Relaxed structures from a DFT study of Be on Ga's site at the intrinsic stacking fault on (111) in GaAs (F-43m)

They can include metastable forms, forms that only their symmetry keeps from distorting, and reference structures, such as a clean host or a free molecule. Many lattices were held, and may come from another functional. Learned potentials proposed many of the starting structures, and made any amorphous part.

A periodic cell with the fault and a point defect at one site (96 As, 1 Be and 95 Ga atoms, charge -1), relaxed in r2SCAN:
192
Lattice="12.0318 -6.9465 0 0 13.8931 0 0 0 26.2312" pbc="T T T"
As 0 0.001 2.273
As 6.017 -3.473 2.431
As 10.034 -3.48 2.426
As 4.001 -0.002 2.426
As 8.021 0.001 2.432
As 1.998 3.467 2.426
As 6.015 3.474 2.431
As 10.029 3.484 2.426
As 0 6.948 2.431
As 4.01 6.947 2.432
As 8.031 6.945 2.426
As 2.003 10.431 2.426
Ga 8.027 -4.633 3.24
Ga 6.007 -1.153 3.239
Ga 10.028 -1.166 3.239
Ga 1.957 -1.129 3.213
Ga 0 2.26 3.213
Ga 4.005 2.313 3.24
Ga 8.029 2.322 3.239
Ga 2.004 5.78 3.239
Ga 6.025 5.793 3.239
Ga 10.076 5.818 3.213
Ga 0 9.27 3.239
Ga 4.003 9.269 3.239
As 8.023 -4.631 5.704
As 1.998 -1.153 5.684
As 6.014 -1.156 5.702
As 10.026 -1.159 5.702
As 0 2.308 5.684
As 4.009 2.316 5.704
As 8.023 2.317 5.702
As 2.005 5.788 5.702
As 6.017 5.79 5.702
As 10.034 5.794 5.684
As 0 9.265 5.703
As 4.009 9.264 5.702
Ga 10.032 -5.791 6.517
Ga 4.002 -2.309 6.51
Ga 8.02 -2.316 6.519
Ga 2.001 1.156 6.517
Ga 6.016 1.161 6.52
Ga 10.028 1.158 6.52
Ga 0 4.621 6.51
Ga 4.012 4.631 6.519
Ga 8.031 4.637 6.51
Ga 2.004 8.105 6.52
Ga 6.016 8.107 6.519
Ga 0 11.584 6.517
As 10.027 -5.789 8.978
As 4.008 -2.313 8.974
As 8.021 -2.315 8.98
As 2.005 1.158 8.978
As 6.016 1.159 8.98
As 10.026 1.158 8.98
As 0 4.629 8.974
As 4.011 4.632 8.98
As 8.024 4.633 8.973
As 2.005 8.105 8.98
As 6.015 8.105 8.98
As 0 11.579 8.978
Ga 6.013 -3.471 9.802
Ga 10.027 -3.473 9.804
Ga 0 0.001 9.805
Ga 4.01 0.001 9.804
Ga 8.021 0.001 9.806
Ga 2.005 3.473 9.804
Ga 6.019 3.476 9.802
Ga 10.027 3.475 9.804
Ga 0 6.944 9.802
Ga 4.011 6.947 9.806
Ga 8.022 6.947 9.804
Ga 2.005 10.422 9.804
As 6.015 -3.472 12.274
As 10.026 -3.473 12.275
As 0 0 12.276
As 4.01 0 12.275
As 8.021 0.001 12.277
As 2.004 3.474 12.276
As 6.016 3.474 12.274
As 10.026 3.474 12.276
As -0.001 6.946 12.274
As 4.01 6.947 12.277
As 8.021 6.947 12.275
As 2.005 10.42 12.275
Ga 10.026 -5.789 13.106
Ga 4.01 -2.315 13.107
Ga 8.02 -2.316 13.106
Ga 2.005 1.158 13.106
Ga 6.015 1.159 13.106
Ga 10.026 1.158 13.106
Ga -0.001 4.631 13.108
Ga 4.01 4.631 13.106
Ga 8.02 4.631 13.108
Ga 2.004 8.105 13.106
Ga 6.015 8.105 13.105
Ga -0.001 11.578 13.106
As 10.026 -5.788 15.574
As 4.011 -2.315 15.576
As 8.021 -2.315 15.574
As 2.005 1.158 15.574
As 6.015 1.158 15.574
As 10.027 1.159 15.574
As 0 4.632 15.576
As 4.01 4.631 15.574
As 8.02 4.631 15.576
As 2.005 8.105 15.574
As 6.016 8.105 15.574
As 0 11.578 15.574
Ga 6.017 -3.473 16.402
Ga 10.027 -3.473 16.402
Ga 0 0.001 16.401
Ga 4.01 0.001 16.402
Ga 8.021 0.001 16.399
Ga 2.005 3.473 16.402
Ga 6.015 3.473 16.403
Ga 10.027 3.474 16.402
Ga 0 6.949 16.403
Ga 4.011 6.947 16.399
Ga 8.022 6.948 16.402
Ga 2.005 10.421 16.402
As 6.02 -3.475 18.856
As 10.028 -3.474 18.855
As 0 0 18.853
As 4.009 0 18.855
As 8.021 0.001 18.852
As 2.003 3.473 18.855
As 6.011 3.471 18.857
As 10.027 3.476 18.855
As 4.01 6.947 18.852
As 8.023 6.946 18.855
As 0 6.952 18.857
As 2.005 10.422 18.855
Ga 8.026 -4.633 19.687
Ga 2.004 -1.156 19.686
Ga 6.016 -1.158 19.676
Ga 10.027 -1.157 19.676
Ga 0 2.314 19.686
Ga 4.005 2.313 19.687
Ga 8.021 2.317 19.677
Ga 2.005 5.789 19.676
Ga 6.016 5.789 19.676
Ga 10.028 5.791 19.686
Ga 0 9.269 19.687
Ga 4.011 9.263 19.676
As 8.036 -4.639 22.141
As 1.997 -1.152 22.135
As 6.015 -1.158 22.128
As 10.028 -1.158 22.129
As 0 2.306 22.135
As 3.996 2.308 22.142
As 8.021 2.317 22.129
As 2.004 5.789 22.129
As 6.017 5.789 22.128
As 10.034 5.794 22.135
As 0 9.279 22.141
As 4.01 9.264 22.128
Ga 4.003 -2.31 22.949
Ga 8.02 -2.319 22.948
Ga 6.013 1.161 22.948
Ga 10.03 1.16 22.948
Ga 0 4.622 22.95
Ga 4.011 4.628 22.948
Ga 8.029 4.637 22.95
Ga 2.002 8.106 22.948
Ga 6.019 8.108 22.947
Ga 10.037 -5.794 23.009
Ga 1.995 1.152 23.008
Ga 0 11.591 23.008
As 4.001 -2.31 25.401
As 8.034 -2.326 25.4
As 6 1.152 25.4
As 10.03 1.176 25.401
As 0 4.621 25.402
As 3.997 4.62 25.4
As 8.03 4.637 25.401
As 2.002 8.122 25.4
As 6.032 8.1 25.4
As 0 11.729 25.449
As 10.157 -5.864 25.45
As 1.875 1.083 25.45
Ga 6.011 -3.469 26.201
Ga 10.035 -3.533 26.192
Be 0.001 0.001 26.21
Ga 3.954 0.023 26.193
Ga 8.022 0.001 26.205
Ga 1.997 3.413 26.192
Ga 6.021 3.477 26.201
Ga 10.075 3.513 26.192
Ga 0 6.942 26.201
Ga 4.011 6.947 26.204
Ga 8.078 6.97 26.192
Ga 1.957 10.459 26.192
